Relaxed structures: amorphous La50Nb37Ta13 oxide

A learned potential made each cell by melting and quenching, and DFT then relaxed it at 0 K.

A cell of the glass, with its volume free (La17Nb13O68Ta4), relaxed in r2SCAN+rVV10:
102
Lattice="11.3417 0 0 0 11.3417 0 0 0 11.3417" pbc="T T T"
O 1.916 1.327 0.196
La 1.948 5.043 0.218
O 6.189 2.978 0.313
Nb 6.12 10.333 0.349
La 7.535 7.142 0.425
O 11.074 6.063 0.522
O 10.174 0.853 0.598
O 2.023 7.674 0.634
Ta 0.156 7.938 0.607
O 9.545 8.559 0.617
O 0.527 10.013 0.789
O 11.143 3.45 0.863
Nb 5.249 4.493 0.911
O 8.656 4.89 0.865
La 8.066 1.758 1.399
O 5.894 8.748 1.425
O 3.681 3.505 1.614
O 3.714 5.886 1.67
O 2.989 10.361 1.692
O 5.697 0.191 1.808
O 8.194 10.407 2.038
O 6.21 5.225 2.217
La 3.789 8.164 2.419
O 11.222 8.206 2.532
La 3.81 1.329 2.591
O 8.615 7.242 2.638
Nb 1.214 10.365 2.614
Nb 9.383 9.084 2.706
O 1.441 4.682 2.756
La 10.203 5.045 2.906
O 1.539 0.82 3.12
O 9.419 2.533 3.273
Nb 3.143 4.91 3.322
O 6.882 1.802 3.514
O 10.742 10.521 3.469
O 1.907 9.256 3.929
La 6.475 10.412 3.947
O 2.981 6.661 4.005
O 4.143 3.315 4.08
O 8.174 4.658 4.123
O 5.412 8.343 4.31
O 8.671 9.038 4.431
La 11.187 1.523 4.632
Ta 7.935 2.866 4.599
La 7.254 6.77 4.616
O 4.585 0.334 4.832
O 10.969 6.526 4.751
O 11.194 3.888 4.852
O 5.245 5.557 5.252
O 2.532 4.618 5.426
La 11.306 8.777 5.505
Nb 0.766 5.313 5.688
O 9.04 1.932 5.857
O 6.449 3.11 5.933
Ta 4.708 3.8 5.87
O 2.029 0.121 6.002
La 3.902 7.385 6.139
O 7.251 10.873 6.082
O 10.501 11.08 6.25
Nb 4.034 0.166 6.639
O 1.571 7.138 6.632
O 3.798 2.318 6.766
O 8.733 5.123 6.844
O 7.663 7.693 6.775
O 4.336 9.663 6.804
Nb 8.741 0.044 6.974
O 0.375 1.957 7.156
O 0.413 4.718 7.368
O 4.065 4.816 7.501
Nb 0.983 0.142 7.583
O 10.498 7.511 7.622
O 0.734 9.623 7.662
O 5.426 0.442 7.91
La 9.814 3.33 7.876
Ta 8.834 6.663 7.898
La 2.235 3.415 8.245
O 8.716 10.014 8.24
O 8.405 1.351 8.284
O 5.135 7.1 8.262
La 6.384 9.137 8.307
O 2.631 0.439 8.488
Nb 1.121 7.589 8.579
O 6.518 4.267 8.74
O 2.659 8.464 9
Nb 5.152 5.402 9.081
O 9.754 5.366 9.346
La 6.42 1.944 9.374
O 1.544 5.989 9.4
O 7.727 7.074 9.364
O 0.111 0.426 9.558
O 0.396 3.283 9.802
O 3.823 4.279 10.091
O 0.088 8.484 10.06
O 9.047 2.864 10.357
La 2.368 10.278 10.541
O 4.75 10.432 10.485
La 9.495 10.379 10.468
O 7.285 9.262 10.577
O 7.348 0.417 10.935
Nb 0.221 1.755 11.05
Nb 9.9 4.397 10.952
O 5.603 5.925 10.951

A cell of the glass, with its volume free (La17Nb12O68Ta5), relaxed in r2SCAN+rVV10:
102
Lattice="11.4513 0 0 0 11.4513 0 0 0 11.4513" pbc="T T T"
La 10.284 0.997 0.008
O 0.546 8.673 0.273
Nb 10.244 9.005 0.336
Nb 6.652 1.672 0.388
La 2.725 7.939 0.411
Nb 6.035 8.103 0.408
O 3.145 3.204 0.525
La 1.141 4.017 0.796
O 5.39 0.453 0.944
La 8.574 5.74 0.904
O 0.86 1.502 0.953
O 8.137 0.834 1.247
O 9.916 3.124 1.243
O 4.672 8.911 1.374
O 4.262 6.125 1.529
O 10.401 10.597 1.524
O 6.202 2.984 1.742
O 9.465 7.938 1.707
O 2.735 10.954 1.762
O 6.775 7.052 1.918
O 10.682 5.328 2.254
La 0.955 0.214 2.951
O 2.285 4.53 3.024
La 4.725 10.839 2.979
Nb 10.056 3.631 3.073
O 2.51 7.296 3.141
O 6.655 9.397 3.097
La 8.524 10.794 3.068
Ta 3.736 5.676 3.234
O 4.343 1.889 3.37
O 0.021 2.5 3.475
Nb 5.883 2.705 3.616
O 8.315 3.289 3.723
O 0.384 9.114 3.666
O 5.236 4.562 3.773
O 8.231 6.121 3.825
Nb 7.058 7.645 3.764
O 6.782 0.873 3.868
La 10.442 7.022 3.935
O 5.059 7.233 4.158
O 8.716 8.612 4.282
Ta 1.972 8.604 4.395
O 10.312 0.094 4.507
O 2.884 10.219 4.518
O 10.543 4.645 4.84
O 2.147 1.371 4.905
La 1.4 3.586 5.152
O 3.374 5.542 5.393
O 4.861 0.151 5.633
O 6.218 2.67 5.676
O 7.648 10.489 5.795
Nb 4.943 6.428 5.945
O 6.943 7.654 5.874
Ta 6.791 0.758 5.966
La 8.338 4.161 5.968
O 1.579 7.863 6.007
Nb 2.994 0.254 6.188
O 8.654 1.566 6.21
O 10.284 8.19 6.209
Nb 10.422 0.547 6.27
Nb 8.575 8.844 6.356
O 0.774 11.247 6.529
O 6.119 5.233 6.663
O 11.253 2.297 6.796
O 9.727 10.587 7.34
O 4.358 7.326 7.441
O 3.004 10.059 7.359
O 3.262 1.472 7.482
O 1.83 3.915 7.489
O 6.441 0.759 7.792
O 9.075 5.754 7.826
La 0.553 9.191 7.767
La 5.085 2.871 8.064
O 7.46 3.559 8.222
O 8.308 8.434 8.153
O 0.239 6.97 8.355
Ta 0.518 2.94 8.523
O 5.863 9.235 8.49
La 2.448 5.953 8.733
La 6.562 6.84 8.689
Nb 4.001 9.301 8.831
O 4.602 4.893 9.074
Ta 10.289 6.073 9.187
La 7.693 10.555 9.193
O 10.16 2.411 9.265
O 2.382 8.31 9.323
O 0.257 4.619 9.475
O 1.397 1.837 9.648
Nb 8.416 3.191 9.715
O 3.885 10.613 10.034
O 7.957 1.345 10.225
O 9.87 10.248 10.346
O 5.289 2.191 10.38
O 9.387 4.734 10.351
O 4.744 7.819 10.377
O 9.784 7.308 10.537
O 6.789 6.407 10.93
O 2.311 5.799 11.037
O 7.326 3.646 11.195
La 4.87 4.524 11.331
O 7.254 9.331 11.273
La 3.11 0.984 11.394

A cell of the glass, with its volume free (La17Nb13O68Ta4), relaxed in r2SCAN+rVV10:
102
Lattice="11.461 0 0 0 11.461 0 0 0 11.461" pbc="T T T"
O 7.96 9.165 0.143
O 5.396 1.436 0.289
O 10.453 9.193 0.538
O 1.675 6.361 0.551
Nb 6.182 8.558 0.561
Nb 6.029 5.319 0.713
Nb 9.28 7.783 0.918
O 2.067 9.448 1.033
O 10.186 3.641 1.216
O 6.924 3.746 1.186
Ta 0.252 4.849 1.215
O 7.351 6.858 1.17
O 10.663 6.556 1.39
Nb 6.952 1.1 1.471
La 3.747 2.622 1.58
O 2.958 0.453 1.675
O 0.184 0.255 1.752
O 1.78 3.921 1.893
O 6.931 10.781 1.904
La 3.227 7.491 2.142
O 5.344 8.695 2.185
O 5.089 5.679 2.283
Nb 1.595 10.686 2.44
La 9.678 10.714 2.37
O 8.453 1.514 2.578
O 9.098 8.335 2.743
O 5.579 1.37 3.097
O 11.209 4.935 3.234
La 9.188 3.579 3.344
O 0.343 9.448 3.332
O 3.099 9.804 3.56
O 3.834 3.229 3.87
O 2.054 6.457 3.944
La 11.012 7.252 3.916
La 5.4 10.375 3.86
La 6.419 6.472 4.181
O 4.384 7.541 4.259
O 1.361 0.278 4.407
O 6.672 3.852 4.371
La 1.551 4.071 4.448
O 10.966 2.379 4.498
O 8.789 5.907 4.532
O 9.063 10.72 4.614
Nb 5.427 2.551 4.667
O 6.927 8.779 5.057
Nb 3.202 6.799 5.554
Ta 0.384 1.245 5.665
O 6.492 1.086 5.775
Nb 8.536 9.436 5.775
La 2.264 9.936 5.767
O 4.233 11.196 5.751
O 5.009 5.744 5.943
O 1.238 7.77 5.999
O 9.865 8.081 6.037
O 9.092 3.657 6.107
O 11.144 5.748 6.074
O 2.667 5.12 6.23
Nb 9.21 5.458 6.318
O 1.482 2.529 6.446
O 4.526 2.612 6.382
O 10.497 0.381 6.695
O 3.614 8.195 6.758
Nb 5.224 0.429 7.242
La 8.537 1.644 7.231
O 1.464 0.085 7.318
Nb 4.499 4.495 7.349
O 7.653 6.037 7.279
O 8.239 10.352 7.317
Ta 0.027 7.282 7.417
O 5.579 10.235 7.933
O 6.044 3.871 8.042
O 9.902 6.299 8.131
O 11.299 9.11 8.2
O 2.972 3.581 8.353
O 3.74 0.734 8.471
O 6.635 1.081 8.526
Nb 2.157 1.886 8.496
O 4.161 5.84 8.645
Nb 11.349 11.083 8.555
O 0.256 1.721 8.794
O 1.136 6.718 8.777
La 4.67 8.143 8.857
O 8.802 2.907 9.206
Ta 8.14 6.486 9.194
O 7.162 8.044 9.206
O 9.705 0.094 9.291
La 7.55 10.525 9.608
O 2.9 9.01 9.895
La 6.628 2.891 10.082
O 0.898 10.878 10.071
La 2.523 5.036 10.191
O 2.413 1.971 10.346
O 7.118 5.346 10.28
O 9.398 7.021 10.511
La 10.34 2.259 10.714
La 0.832 8.394 10.668
O 5.468 9.839 10.827
O 0.416 4.214 10.859
La 3.319 11.1 10.898
O 4.614 4.332 11.308
O 5.065 7.16 11.344
O 8.039 1.064 11.36

A cell of the glass, with its volume free (La17Nb12O68Ta5), relaxed in r2SCAN+rVV10:
102
Lattice="11.5144 0 0 0 11.5144 0 0 0 11.5144" pbc="T T T"
O 8.492 7.972 0.064
O 8.392 5.027 0.292
O 1.697 10.853 0.325
O 5.009 7.304 0.421
O 4.443 1.8 0.492
Ta 5.707 3.142 0.474
Nb 0.909 3.567 0.474
O 2.48 4.599 0.713
O 2.643 8.317 0.668
O 7.298 2.218 0.785
O 10.505 11.451 1.009
Ta 4.303 9.063 1.317
O 10.662 3.649 1.373
O 10.964 6.266 1.494
O 0.122 8.889 1.549
O 5.275 4.623 1.556
O 6.343 9.152 1.628
La 6.089 0.054 1.669
Ta 9.307 5.169 1.871
La 9.022 9.19 1.916
La 9.369 1.834 2.216
O 3.726 10.641 2.176
La 6.181 6.636 2.462
O 1.378 2.747 2.646
La 1.303 10.831 2.64
O 8.182 11.301 2.627
O 8.46 6.703 2.668
Nb 0.5 7.4 2.705
O 8.516 3.943 3.019
La 3.392 4.088 3.004
O 1.994 6.218 3.031
O 5.302 2.193 3.082
O 4.5 8.232 3.144
O 1.825 8.697 3.645
O 10.4 10.899 3.868
O 10.792 7.546 4.022
O 4.382 5.871 4.126
O 5.889 11.18 4.149
O 8.169 9.211 4.219
O 10.559 2.624 4.311
Ta 3.195 7.382 4.304
O 1.778 0.788 4.453
O 7.854 1.341 4.502
Ta 0.869 2.502 4.505
Nb 8.724 11.063 4.572
Nb 5.779 1.501 4.724
O 1.917 3.967 5.08
O 4.008 1.775 5.622
O 6.35 3.029 5.724
O 1.83 6.671 5.692
La 5.78 9.497 5.83
La 8.671 3.037 5.945
La 9.271 7.821 5.865
O 3.788 8.266 5.862
O 9.785 0.684 6.148
O 9.572 5.385 6.16
O 6.826 7.291 6.178
O 8.274 10.229 6.448
Nb 2.561 0.89 6.469
O 0.883 1.822 6.5
O 5.901 0.386 6.669
O 2.62 10.619 6.682
O 10.889 9.465 6.846
Nb 2.372 5.285 6.863
O 4.034 4.591 7.026
La 1.627 8.548 7.391
Nb 9.946 10.941 7.478
O 0.902 4.376 7.653
Nb 10.584 5.176 7.702
La 5.312 2.861 7.836
O 10.061 3.227 7.893
O 7.078 4.666 7.916
Nb 6.688 6.487 7.909
O 11.132 6.966 7.862
O 7.602 1.86 8.079
Nb 6.782 0.02 8.306
O 2.894 1.531 8.27
O 2.544 6.5 8.288
O 6.135 9.742 8.257
O 8.066 7.425 8.683
O 11.074 0.087 8.863
La 0.442 2.285 8.91
O 8.614 10.886 8.945
O 5.338 6.9 9.111
O 9.499 5.288 9.206
O 5.571 0.765 9.471
O 2.145 9.676 9.502
La 8.361 3.374 9.81
O 5.828 3.674 10.223
La 3.328 0.307 10.427
O 0.297 4.305 10.432
La 10.17 7.014 10.479
La 6.647 8.663 10.482
O 10.797 9.544 10.535
O 9.813 1.691 10.579
O 1.006 7.359 10.551
La 3.223 6.397 10.689
Nb 9.779 11.33 10.798
Nb 1.135 9.227 11.018
O 1.458 2.015 11.143
O 4.813 10.149 11.292
O 8.103 10.82 11.441

A cell of the glass, with its volume free (La17Nb13O68Ta4), relaxed in r2SCAN+rVV10:
102
Lattice="11.4188 0 0 0 11.4188 0 0 0 11.4188" pbc="T T T"
O 1.378 9.896 0.026
O 9.705 2.134 0.265
Nb 8.597 3.766 0.433
La 0.244 5.443 0.443
O 6.321 9.786 0.41
La 5.561 5.275 0.469
O 2.155 1.171 0.648
O 4.535 2.921 0.761
O 7.831 5.505 0.837
Nb 2.674 3.446 1.03
La 8.257 0.433 1.087
La 3.022 8.177 1.119
O 3.051 5.243 1.228
O 10.831 11.183 1.246
O 8.41 8.234 1.609
O 7.58 2.747 1.651
O 9.867 4.461 1.722
O 0.462 7.617 1.712
O 0.909 3.529 1.83
O 5.438 7.395 1.785
Ta 1.207 11.384 1.763
Nb 6.715 8.836 1.951
O 5.395 0.526 2.2
O 2.25 10.059 2.543
O 6.009 4.965 2.884
O 7.365 10.462 2.95
O 3.198 2.841 2.978
La 5.592 2.752 3.04
La 8.423 5.935 3.107
La 10.638 2.858 3.3
O 4.861 9.387 3.272
O 1.092 0.98 3.377
O 2.588 7.148 3.353
O 9.32 0.888 3.472
Ta 0.732 7.379 3.603
O 10.872 6.001 3.777
Nb 5.426 11.024 3.897
La 4.843 6.566 4.038
O 6.967 7.752 4.017
O 0.293 9.01 4.341
O 6.757 1.265 4.545
O 8.903 4.147 4.549
O 3.959 0.549 4.601
Nb 2.475 2.61 4.728
Nb 8.33 11.331 4.703
O 1.029 3.728 4.79
O 9.122 9.644 5.029
La 1.957 10.638 5.005
O 6.595 10.188 5.342
O 3.75 3.485 5.702
O 9.069 7.159 5.72
Nb 7.671 8.415 5.657
O 6.379 5.421 5.789
O 1.014 6.905 5.774
O 3.898 7.728 5.855
O 10.302 2.639 6.134
La 10.629 5.175 6.059
O 1.858 1.437 6.174
La 7.796 2.9 6.224
O 11.357 11.149 6.152
O 8.595 0.542 6.427
La 10.792 8.869 6.801
Nb 2.488 7.461 6.898
O 1.769 9.241 6.945
Nb 11.335 1.397 7.041
O 6.617 7.817 7.065
Nb 6.549 5.693 7.59
O 8.48 4.852 7.667
O 8.708 9.532 7.673
O 5.997 3.779 7.935
O 2.404 5.729 7.916
O 10.547 6.544 8.04
La 3.123 3.206 8.114
O 0.828 2.648 8.242
O 4.967 6.346 8.325
O 7.762 1.744 8.43
O 10.352 0.772 8.535
Nb 8.356 11.13 8.575
O 3.125 8.183 8.691
O 6.569 10.753 8.799
O 1.894 0.099 9.124
O 0.207 9.14 9.229
O 4.585 1.807 9.313
Ta 9.294 5.932 9.271
O 7.522 6.691 9.251
La 5.729 8.627 9.311
Ta 6.374 2.451 9.458
Nb 3.264 6.268 9.644
Nb 1.968 9.772 9.553
O 3.953 4.586 9.954
O 9.889 4.363 10.246
O 8.949 10.705 10.329
La 0.181 1.778 10.357
O 7.079 3.9 10.467
O 3.765 9.79 10.535
O 1.846 6.872 10.731
O 10.049 6.922 10.71
O 1.666 3.584 10.776
O 4.541 7.149 10.794
O 6.685 1.256 10.907
La 4.545 0.411 11.367
La 10.505 9.054 11.363

A cell of the glass, with its volume free (La16Nb12O64Ta4), relaxed in r2SCAN+rVV10:
96
Lattice="11.1839 0 0 0 11.1839 0 0 0 11.1839" pbc="T T T"
O 2.059 3.196 0.013
O 6.567 6.37 0.08
La 5.624 8.821 0.131
La 5.022 4.451 0.229
O 11.018 8.661 0.395
O 9.102 6.362 1.032
O 1.387 0.424 1.103
O 10.661 4.078 1.228
O 3.507 8.109 1.163
La 10.06 0.019 1.43
O 5.248 2.554 1.388
O 1.402 6.282 1.44
O 5.109 10.842 1.468
O 7.849 1.352 1.683
Nb 7.5 6.347 1.862
Ta 6.08 1.13 2.225
Nb 0.991 4.344 2.198
O 3.028 4.64 2.179
O 5.04 6.042 2.166
O 7.218 4.556 2.325
O 6.64 8.125 2.301
O 8.935 9.33 2.256
La 2.838 10.27 2.444
Ta 3.182 6.641 2.485
La 10.78 7.615 2.573
O 1.085 2.581 2.984
O 0.174 9.981 3.197
O 1.983 8.064 3.276
O 3.722 1.441 3.536
La 8.584 3.012 3.52
O 8.616 6.913 3.567
Nb 7.683 9.11 3.624
O 6.767 10.717 3.624
O 0.223 5.226 3.663
O 9.884 0.969 3.75
O 6.356 2.147 3.91
La 4.932 4.29 3.97
O 4.02 9.916 4.302
O 3.571 6.367 4.35
Nb 2.237 2.086 4.452
O 2.695 3.866 4.783
Nb 10.672 10.811 4.762
O 1.446 0.332 4.896
O 9.232 9.571 4.898
O 7.577 4.898 5.083
O 6.981 7.979 5.16
La 5.252 0.282 5.442
La 2.834 8.442 5.483
Nb 8.141 6.601 5.577
O 8.768 2.494 5.82
O 0.697 2.619 6.019
La 0.912 5.004 5.988
O 10.031 6.907 6.016
O 0.575 9.413 6.177
O 3.43 1.782 6.25
O 5.108 4.161 6.417
O 10.444 0.464 6.696
O 4.661 7.916 6.79
O 6.43 10.095 6.949
Nb 10.194 2.422 7.022
O 1.393 7.032 7.089
Nb 10.95 8.144 7.242
O 3.678 10.344 7.217
O 10.135 4.312 7.286
La 1.717 0.486 7.448
La 7.363 3.804 7.388
O 7.584 6.243 7.412
O 5.937 1.713 7.49
Ta 4.361 2.755 7.703
O 2.738 4.289 7.663
La 4.449 6.039 7.923
O 9.421 9.127 8.015
Nb 5.029 9.333 8.101
La 7.965 11.102 8.384
O 8.949 2.187 8.529
O 0.605 2.71 8.886
O 3.166 2.088 9.039
O 5.271 3.963 8.982
O 6.106 7.587 8.969
O 0.422 8.514 9.031
O 9.574 6.839 9.276
Nb 2.003 4.075 9.445
Nb 7.687 6.653 9.497
O 3.805 8.521 9.465
O 6.005 10.291 9.506
O 1.316 11.171 9.599
O 7.787 4.743 9.657
O 0.693 5.33 9.679
La 9.932 3.99 10.133
O 3.299 5.496 10.058
Ta 9.862 8.783 10.061
O 9.362 10.568 10.314
La 1.937 7.497 10.489
O 8.036 8.333 10.558
Nb 1.203 1.422 10.738
O 10.609 1.762 11.064
